Relaxed structures: amorphous Sb32Ge13Te55

A learned potential made each cell by melting and quenching, and DFT then relaxed it at 0 K.

A cell of the glass, with its volume free (13 Ge, 32 Sb and 55 Te atoms), relaxed in r2SCAN+rVV10:
100
Lattice="15.0151 0 0 0 15.0151 0 0 0 15.0151" pbc="T T T"
Ge 10.649 12.096 0.339
Te 4.403 6.255 0.564
Sb 0.549 12.799 0.906
Sb 8.231 13.388 0.985
Te 8.844 9.171 1.08
Sb 10.208 2.28 1.186
Te 1.209 8.633 1.245
Te 4.749 10.882 1.171
Te 7.994 4.119 1.265
Sb 10.771 6.406 1.401
Te 14.86 0.511 1.539
Sb 6.554 0.751 1.629
Te 3.377 2.802 1.623
Ge 13.526 10.113 1.696
Sb 1.628 5.051 1.95
Sb 12.206 4.081 2.371
Sb 7.079 7.595 2.651
Te 4.396 14.3 2.744
Te 11.76 12.119 2.765
Te 12.492 7.93 3.098
Te 1.906 12.265 3.345
Ge 1.819 1.315 3.393
Te 9.755 0.669 3.528
Sb 5.622 9.921 3.682
Sb 2.243 9.4 3.779
Sb 10.173 9.836 3.786
Te 0.252 3.504 4.045
Sb 7.546 2.235 4.415
Te 7.757 11.661 4.354
Te 3.297 6.28 4.527
Te 10.609 4.559 4.63
Te 8.656 7.308 5.003
Te 14.398 13.808 5.064
Ge 4.284 0.148 5.266
Te 4.164 2.766 5.301
Te 14.845 9.369 5.334
Te 6.81 0.049 6.131
Te 11.706 2.146 6.071
Ge 1.92 4.325 6.094
Ge 0.288 11.737 6.403
Sb 5.382 6.163 6.469
Te 11.723 9.752 6.505
Te 10.33 13.579 6.513
Te 13.715 5.979 6.59
Te 7.94 3.834 6.82
Ge 2.412 14.459 6.847
Sb 7.593 9.809 6.945
Te 2.861 11.818 6.866
Te 0.427 1.794 7.345
Te 4.938 8.812 7.277
Sb 12.856 14.641 7.317
Ge 11.127 7.321 7.74
Ge 5.603 2.287 7.889
Sb 13.228 3.543 8.071
Sb 10.249 11.401 8.251
Sb 9.306 1.919 8.459
Te 6.628 12.106 8.513
Te 4.212 4.694 8.653
Te 1.904 7.906 8.742
Ge 14.584 6.78 8.911
Te 14.62 12.308 8.932
Te 3.81 0.229 9.078
Te 8.799 8.282 9.278
Te 10.426 4.347 9.554
Sb 1.87 2.266 9.773
Te 12.624 8.243 9.891
Sb 7.995 5.734 10.284
Te 7.158 1.768 10.356
Sb 12.166 12.069 10.437
Te 11.297 14.822 10.367
Te 14.878 4.748 10.568
Sb 6.769 10.543 10.825
Ge 12.859 2.057 10.873
Ge 2.629 6.001 10.853
Sb 0.633 9.563 10.965
Te 3.218 10.612 11.251
Sb 8.336 13.948 11.298
Te 0.132 0.831 11.699
Te 5.106 7.256 11.746
Sb 1.895 13.131 11.829
Te 9.328 11.198 12.035
Sb 11.835 5.645 12.208
Te 5.776 12.897 12.284
Te 3.362 3.572 12.411
Te 9.151 6.442 12.829
Te 14.656 11.73 12.812
Te 1.111 7.343 12.87
Te 11.848 2.943 13.209
Ge 5.256 5.15 13.349
Sb 7.519 3.556 13.509
Sb 9.093 0.168 13.847
Te 5.716 1.269 13.969
Sb 3.403 8.587 14.167
Te 12.278 9.649 14.283
Te 11.776 14.283 14.269
Sb 1.607 1.867 14.458
Sb 7.065 11.222 14.484
Te 2.867 13.653 14.48
Sb 12.962 6.889 14.638
Te 14.888 4.156 14.886

A cell of the glass, with its volume free (13 Ge, 32 Sb and 55 Te atoms), relaxed in r2SCAN+rVV10:
100
Lattice="15.0435 0 0 0 15.0435 0 0 0 15.0435" pbc="T T T"
Sb 7.829 3.983 0.339
Te 11.214 3.285 0.644
Sb 13.922 2.23 0.698
Te 5.341 5.333 0.738
Sb 12.521 8.335 0.773
Te 5.013 9.345 0.913
Sb 8.665 14.137 0.884
Te 10.087 11.609 1.221
Ge 3.804 13.907 1.433
Te 2.719 1.236 1.499
Te 14.136 10.511 1.596
Te 2.16 7.017 1.85
Te 13.517 14.624 1.839
Te 9.189 6.591 2.263
Te 13.633 6.357 2.54
Ge 11.366 5.027 2.61
Te 2.331 12.17 2.65
Te 6.003 13.808 2.901
Te 9.831 0.605 2.98
Sb 7.662 10.842 2.993
Sb 2.084 4.463 3.113
Ge 0.976 14.963 3.162
Te 6.844 2.769 3.286
Ge 4.732 4.246 3.96
Te 14.848 2.349 4.081
Ge 9.191 8.688 4.073
Te 5.687 6.719 4.175
Ge 2.708 7.932 4.362
Te 11.711 9.304 4.578
Te 5.111 10.257 4.634
Sb 8.218 4.869 4.746
Te 0.55 9.58 4.679
Ge 4.199 12.85 4.805
Te 10.973 3.725 4.894
Sb 8.205 14.728 5.157
Te 8.968 11.975 5.271
Sb 12.559 0.544 5.371
Sb 13.718 5.239 5.569
Te 1.631 5.758 5.707
Te 13.789 12.97 5.896
Te 2.264 0.051 6.072
Ge 0.988 2.43 6.561
Te 4.637 3.595 6.597
Te 12.387 7.518 6.586
Te 8.464 7.96 6.573
Ge 5.987 6.503 6.892
Sb 7.376 3.042 7.085
Sb 6.532 10.243 7.067
Te 10.238 0.123 7.164
Te 2.208 11.621 7.309
Te 5.848 13.447 7.415
Sb 0.771 9.149 7.461
Sb 11.579 12.443 7.698
Te 13.701 1.587 7.788
Te 4.476 8.434 8.109
Sb 4.14 0.534 8.185
Sb 13.853 4.533 8.42
Sb 0.489 13.624 8.481
Sb 10.972 4.905 8.709
Te 13.372 10.08 8.678
Te 7.519 4.987 9.102
Te 7.342 0.88 9.256
Sb 2.409 4.9 9.308
Te 9.121 10.691 9.662
Sb 3.935 11.611 9.716
Te 0.295 6.625 10.074
Te 12.257 13.817 10.057
Te 10.946 2.673 10.403
Te 2.793 14.178 10.417
Sb 11.453 7.238 10.451
Sb 14.445 11.875 10.621
Sb 4.865 5.964 10.662
Sb 8.72 8.142 10.899
Te 1.901 9.904 10.908
Ge 8.372 2.953 10.984
Te 1.796 2.895 11.245
Te 7.242 14.048 11.507
Te 5.229 3.35 11.735
Sb 9.691 12.379 11.933
Sb 14.2 3.834 11.962
Te 5.743 10.135 12.035
Ge 8.293 1.085 12.789
Te 8.408 5.075 12.802
Te 11.972 10.145 12.785
Te 11.691 5.923 12.926
Te 3.245 6.85 12.962
Te 13.987 1.199 13.133
Sb 14.011 7.551 13.462
Sb 9.574 8.756 13.61
Sb 1.583 10.307 13.735
Te 0.714 12.966 13.682
Sb 3.359 4.11 13.803
Te 10.473 0.108 13.941
Sb 7.937 11.121 13.948
Ge 5.774 7.529 14.028
Ge 4.217 10.871 14.011
Te 4.601 13.467 14.058
Te 0.128 5.005 14.349
Te 6.55 1.499 14.725
Sb 13.11 12.412 14.818

A cell of the glass, with its volume free (13 Ge, 32 Sb and 55 Te atoms), relaxed in r2SCAN+rVV10:
100
Lattice="15.081 0 0 0 15.081 0 0 0 15.081" pbc="T T T"
Te 11.52 1.519 0.03
Sb 1.5 1.821 0.099
Te 8.285 10.792 0.189
Ge 9.883 12.917 0.337
Te 3.046 4.517 0.475
Sb 3.372 9.63 0.715
Sb 5.602 2.378 0.825
Ge 9.975 3.367 1.073
Ge 7.747 6.107 1.196
Te 0.737 10.635 1.488
Sb 11.6 5.515 1.646
Te 4.929 11.86 1.641
Te 7.338 0.222 1.683
Sb 2.106 13.419 2.24
Te 11.434 9.237 2.268
Te 3.167 1.159 2.354
Sb 12.86 11.787 2.432
Sb 0.727 5.646 2.535
Te 13.614 3.535 2.719
Te 10.452 13.327 2.887
Te 3.182 7.853 2.97
Te 6.218 3.978 3.115
Te 6.945 8.567 3.066
Ge 9.025 10.655 3.22
Te 14.583 14.462 3.259
Sb 8.705 2.636 3.398
Te 14.127 7.458 4.102
Sb 1.094 9.415 4.25
Sb 5.158 10.67 4.294
Te 10.008 5.095 4.428
Te 2.16 4.605 4.748
Te 7.305 12.419 4.758
Te 3.132 13.106 5.125
Te 13.258 11.07 5.25
Te 11.178 1.286 5.345
Sb 12.459 3.781 5.311
Sb 7.679 7.512 5.576
Te 9.963 9.234 5.716
Sb 14.818 13.358 5.834
Te 0.052 1.94 6.083
Sb 3.569 0.719 6.166
Te 6.386 0.586 6.327
Sb 0.372 5.927 6.578
Ge 13.16 0.244 6.748
Te 2.257 7.993 6.842
Te 5.885 9.101 7.097
Sb 8.182 10.962 7.307
Te 10.835 12.654 7.487
Te 4.245 3.813 7.786
Sb 6.956 2.967 7.966
Sb 0.937 10.576 8.189
Te 13.101 8.22 8.298
Sb 10.421 7.293 8.453
Te 3.58 11.594 8.502
Te 2.71 0.141 8.846
Sb 0.379 2.091 8.948
Te 12.642 3.577 8.858
Te 9.739 1.319 9.036
Ge 12.344 0.958 9.085
Te 7.229 6.076 9.065
Te 6.787 13.364 9.056
Te 1.309 4.759 9.211
Ge 9.355 13.873 9.286
Sb 4.427 6.358 9.36
Ge 11.718 11.109 9.738
Te 9.298 9.505 9.813
Te 14.586 12.527 10.02
Sb 3.791 2.557 10.503
Sb 1.328 8.852 10.462
Te 6.581 1.964 10.615
Ge 14.171 7.171 10.561
Ge 4.467 11.113 10.932
Te 10.432 6.245 11.206
Sb 7.023 11.838 11.445
Te 10.376 12.962 11.503
Ge 7.84 5.537 11.61
Te 4.669 8.581 11.576
Sb 12.834 0.138 11.684
Sb 12.686 4.155 11.685
Te 4.465 5.092 11.985
Te 14.898 2.151 12.115
Te 12.727 8.895 12.141
Sb 0.15 10.852 12.201
Ge 1.644 14.381 12.341
Sb 10.722 2.024 12.372
Sb 7.363 8.091 12.764
Te 2.914 11.956 12.879
Sb 1.758 5.09 13.125
Te 3.596 1.061 13.327
Te 6.185 13.685 13.369
Te 1.489 7.865 13.712
Sb 8.598 14.995 14.209
Te 12.16 12.155 14.404
Te 8 3.897 14.486
Te 9.837 7.027 14.53
Te 13.69 5.244 14.608
Sb 13.877 8.045 14.623
Ge 10.648 9.621 14.841
Te 0.357 14.155 14.753
Te 5.717 7.204 14.858

A cell of the glass, with its volume free (13 Ge, 32 Sb and 55 Te atoms), relaxed in r2SCAN+rVV10:
100
Lattice="15.0724 0 0 0 15.0724 0 0 0 15.0724" pbc="T T T"
Te 10.122 8.789 0.242
Ge 14.903 10.046 0.163
Te 13.378 0.655 0.386
Te 4.371 5.597 0.628
Ge 1.838 6.789 1
Sb 3.916 11.241 1.151
Te 13.754 7.82 1.267
Ge 7.794 8.067 1.398
Sb 11.847 12.817 1.426
Te 7.987 5.432 1.476
Sb 10.811 5.857 1.704
Sb 1.486 0.246 2.047
Te 3.149 2.514 1.99
Sb 7.503 12.861 2.329
Ge 10.183 1.766 2.365
Te 14.952 11.512 2.51
Te 7.708 2.351 2.7
Sb 10.325 10.652 2.716
Sb 5.684 0.119 2.81
Te 3.145 8.41 2.958
Te 11.833 3.598 3.166
Te 3.252 13.354 3.158
Sb 12.831 9.338 3.482
Te 0.589 5.012 3.743
Sb 7.956 8.847 4.022
Te 5.944 10.909 3.958
Te 10.626 14.731 3.974
Te 5.032 4.861 4.521
Sb 1.638 10.317 4.469
Te 11.221 7.202 4.844
Te 2.575 1.592 5.222
Sb 2.716 6.481 5.175
Sb 12.913 0.749 5.258
Te 10.93 11.379 5.583
Te 0.063 8.292 5.712
Te 14.18 13.356 5.743
Sb 7.564 12.599 5.849
Sb 6.606 6.868 5.919
Sb 0.444 3.325 5.953
Te 5.679 14.676 5.989
Te 9.342 4.359 6.216
Sb 1.719 14.302 6.607
Te 7.789 2.017 6.703
Te 4.511 8.679 6.701
Ge 10.903 8.994 6.71
Sb 4.642 3.308 7.254
Sb 9.38 14.849 7.728
Te 2.139 4.718 7.814
Te 11.829 1.267 7.892
Te 8.674 8.413 8.009
Sb 14.969 9.993 8.001
Te 12.458 6.098 8.299
Te 7.25 11.448 8.339
Te 3.172 11.989 8.482
Te 0.784 0.781 8.742
Sb 9.386 5.701 8.683
Te 6.253 5.236 8.884
Sb 12.386 8.993 8.99
Te 11.126 12.001 9.106
Sb 13.481 13.897 9.126
Sb 5.547 13.606 9.21
Sb 3.765 7.234 9.254
Te 4.442 1.718 9.893
Te 1.085 8.287 9.878
Sb 7.052 2.663 10.238
Ge 2.129 13.838 10.396
Te 8.479 14.874 10.442
Te 14.893 3.789 10.613
Ge 12.605 4.981 10.68
Te 10.587 3.306 10.848
Te 5.313 8.973 10.87
Te 0.009 12.058 10.856
Ge 3.167 10.623 11.029
Te 12.603 0.182 11.531
Te 3.314 5.151 11.604
Sb 10.259 12.802 11.698
Te 4.63 12.884 11.823
Te 8.112 10.954 11.982
Te 8.009 6.762 12.176
Ge 0.787 5.987 12.255
Sb 9.898 8.866 12.37
Te 1.541 0.908 12.68
Te 12.549 6.647 12.723
Ge 9.296 4.557 12.832
Ge 14.28 2.424 13.101
Te 7.24 2.958 13.151
Sb 14.272 13.664 13.222
Ge 4.446 7.151 13.255
Te 2.049 8.403 13.861
Te 12.542 11.355 14.046
Te 2.121 12.168 14.179
Sb 3.117 3.456 14.306
Sb 11.553 4.492 14.324
Te 0.446 4.449 14.626
Sb 10.732 1.337 14.843
Ge 2.572 14.681 14.762
Te 5.19 0.128 14.862
Sb 6.183 12.366 14.862
Te 6.026 9.194 14.957
Te 9.551 13.83 15.066

A cell of the glass, with its volume free (13 Ge, 32 Sb and 55 Te atoms), relaxed in r2SCAN+rVV10:
100
Lattice="15.1361 0 0 0 15.1361 0 0 0 15.1361" pbc="T T T"
Te 1.065 1.357 0.036
Te 7.147 1.376 0.011
Te 9.705 6.087 0.378
Sb 9.528 12.613 0.771
Te 14.762 10.422 1.24
Ge 7.201 5.43 1.252
Sb 10.212 2.353 1.454
Sb 5.253 8.947 1.528
Te 6.801 12.964 1.526
Te 13.202 14.233 1.479
Sb 0.985 3.516 1.872
Te 2.645 7.864 1.938
Te 3.816 3.957 2.047
Sb 1.232 14.479 2.005
Te 4.167 0.003 2.235
Te 13.166 6.866 2.24
Te 12.892 2.7 2.328
Sb 10.291 7.37 2.881
Te 10.623 11.231 3.124
Te 9.556 0.092 3.156
Te 6.884 7.249 3.357
Te 3.392 11.809 3.816
Ge 1.813 9.628 3.92
Sb 12.894 12.727 3.863
Te 6.606 2.61 4.02
Te 0.562 1.029 4.112
Ge 3.875 1.974 4.073
Te 10.052 4.746 4.08
Ge 12.832 4.757 4.138
Sb 3.876 5.882 4.367
Sb 11.677 0.062 4.999
Te 7.073 13.086 5.1
Te 14.27 8.55 5.317
Sb 1.237 13.449 5.458
Te 1.508 4.816 5.661
Sb 6.163 4.736 5.89
Te 10.315 8.423 6.049
Te 3.271 8.498 5.951
Sb 5.359 11.018 6.031
Te 3.613 14.788 6.326
Ge 1.053 7.242 6.543
Sb 6.964 1.101 6.682
Sb 9.586 5.705 6.82
Te 11.982 11.63 7.044
Ge 12.571 7.804 7.177
Ge 10.566 13.838 7.166
Ge 8.182 13.029 7.464
Te 14.7 15.007 7.515
Te 9.382 2.55 7.599
Te 12.272 5.224 7.615
Te 1.385 11.291 7.576
Sb 1.921 1.653 7.792
Te 5.029 2.892 7.797
Te 7.793 10.449 7.96
Te 5.476 7.058 8.334
Sb 4.042 12.408 8.286
Te 0.823 7.268 9.124
Te 6.666 14.409 9.087
Te 13.282 8.916 9.399
Sb 3.196 5.572 9.47
Sb 0.235 13.059 9.506
Sb 7.835 3.902 9.624
Ge 12.954 1.61 9.677
Te 0.28 3.576 9.714
Sb 12.668 11.869 9.741
Te 11.043 14.567 9.654
Te 4.03 9.889 9.935
Te 3.064 0.492 10.099
Te 9.3 6.349 10.092
Sb 7.157 10.376 10.713
Sb 6.762 7.435 10.807
Te 10.01 10.063 10.909
Te 11.59 3.506 11.362
Sb 9.069 2.127 11.583
Sb 1.321 2.008 11.722
Te 14.095 0.277 11.846
Te 3.059 7.102 11.853
Sb 2.99 11.697 11.874
Te 5.45 3.72 12.074
Te 0.419 10.566 12.075
Ge 6.715 0.359 12.628
Te 8.29 13.363 12.792
Te 13.299 7.442 13.068
Sb 9.52 8.482 13.219
Te 12 11.676 13.361
Te 4.254 14.527 13.428
Ge 12.984 2.374 13.454
Sb 7.781 3.716 13.682
Sb 3.95 5.307 13.87
Ge 6.218 12.233 14.123
Te 10.919 0.846 14.289
Te 6.056 7.195 14.52
Sb 1.174 8.949 14.45
Te 3.547 10.651 14.491
Sb 14.432 12.542 14.576
Te 0.663 5.202 14.727
Sb 11.867 9.208 14.738
Sb 12.997 5.246 14.96
Ge 4.224 1.548 15.133
Te 8.139 10.16 15.09

A cell of the glass, with its volume free (13 Ge, 32 Sb and 55 Te atoms), relaxed in r2SCAN+rVV10:
100
Lattice="14.9842 0 0 0 14.9842 0 0 0 14.9842" pbc="T T T"
Ge 3.437 14.009 0.102
Te 5.396 1.758 0.272
Te 1.904 11.787 0.959
Sb 10.987 10.285 1.13
Te 14.408 8.703 1.487
Te 11.882 13.704 1.484
Te 2.041 0.885 1.614
Sb 14.548 2.676 1.702
Sb 1.775 6.791 1.705
Sb 9.495 0.2 1.792
Te 4.745 5.76 1.817
Te 5.505 9.503 1.779
Te 11.968 4.119 1.852
Te 7.927 3.419 2.626
Te 5.495 13.858 2.578
Ge 0.379 14.022 2.728
Sb 7.532 11.738 3.085
Sb 8.246 6.19 3.339
Te 12.906 7.314 3.439
Sb 3.564 11.456 3.361
Sb 10.42 2.399 3.51
Te 9.679 9.497 3.546
Te 1.12 4.021 3.895
Te 13.479 0.569 4.2
Te 4.606 2.765 4.162
Te 13.19 11.247 4.324
Te 2.041 9.118 4.373
Te 9.384 13.526 4.569
Sb 6.354 0.682 4.702
Te 1.962 13.432 4.911
Te 6.129 6.778 5.149
Te 10.317 5.879 5.187
Sb 13.721 4.366 5.408
Ge 10.661 11.207 5.439
Te 6.048 10.645 5.479
Sb 13.95 8.723 5.738
Sb 2.07 1.931 5.841
Sb 2.64 6.188 6.173
Sb 14.456 12.898 6.321
Te 7.968 3.104 6.491
Sb 14.14 1.85 6.721
Ge 2.928 10.288 6.662
Te 4.984 14.755 7.045
Sb 3.861 3.765 7.26
Sb 7.828 6.257 7.338
Sb 11.33 8.718 7.279
Te 0.042 5.985 7.404
Ge 6.153 12.453 7.357
Sb 10.467 3.515 7.815
Te 0.515 10.779 7.937
Te 10.997 0.68 7.959
Te 8.714 12.649 7.985
Te 3.598 8.05 8.147
Te 7.904 8.911 8.477
Te 12.119 12.569 8.644
Te 1.655 0.234 8.73
Sb 6.597 2.799 9.001
Te 11.374 6.568 9.198
Ge 8.598 0.285 9.269
Te 4.682 11.482 9.325
Te 5.943 5.561 9.384
Sb 12.799 9.987 9.444
Ge 2.619 3.9 9.675
Te 13.608 3.306 9.859
Sb 1.293 7.924 10.072
Ge 0.93 2.243 10.311
Te 9.158 3.195 10.366
Ge 8.745 11.872 10.531
Sb 13.999 13.676 10.51
Sb 3.905 14.592 10.621
Sb 12.116 1.002 10.743
Sb 9.079 7.585 10.654
Te 4.24 2.429 11.325
Te 10.437 10.027 11.412
Ge 6.426 11.441 11.357
Te 2.484 5.788 11.516
Te 2.047 10.29 11.493
Te 9.55 14.119 11.568
Te 13.79 8.033 12.162
Te 6.32 9.043 12.481
Te 11.37 4.907 12.63
Te 1.878 14.015 12.658
Te 13.051 12.266 12.803
Sb 1.344 1.814 13.003
Sb 7.092 1.794 13.009
Te 5.807 13.319 13.034
Te 7.061 4.717 13.083
Ge 0.201 9.919 13.536
Te 13.552 1.438 13.636
Te 9.768 1.645 14.201
Te 2.403 7.999 14.191
Sb 4.051 10.323 14.43
Sb 4.5 4.378 14.469
Sb 13.003 6.566 14.452
Te 10.38 7.852 14.706
Ge 13.99 13.959 14.746
Sb 9.62 4.466 14.843
Te 0.774 4.672 14.904
Ge 7.639 9.119 14.9
Te 8.721 11.605 14.947
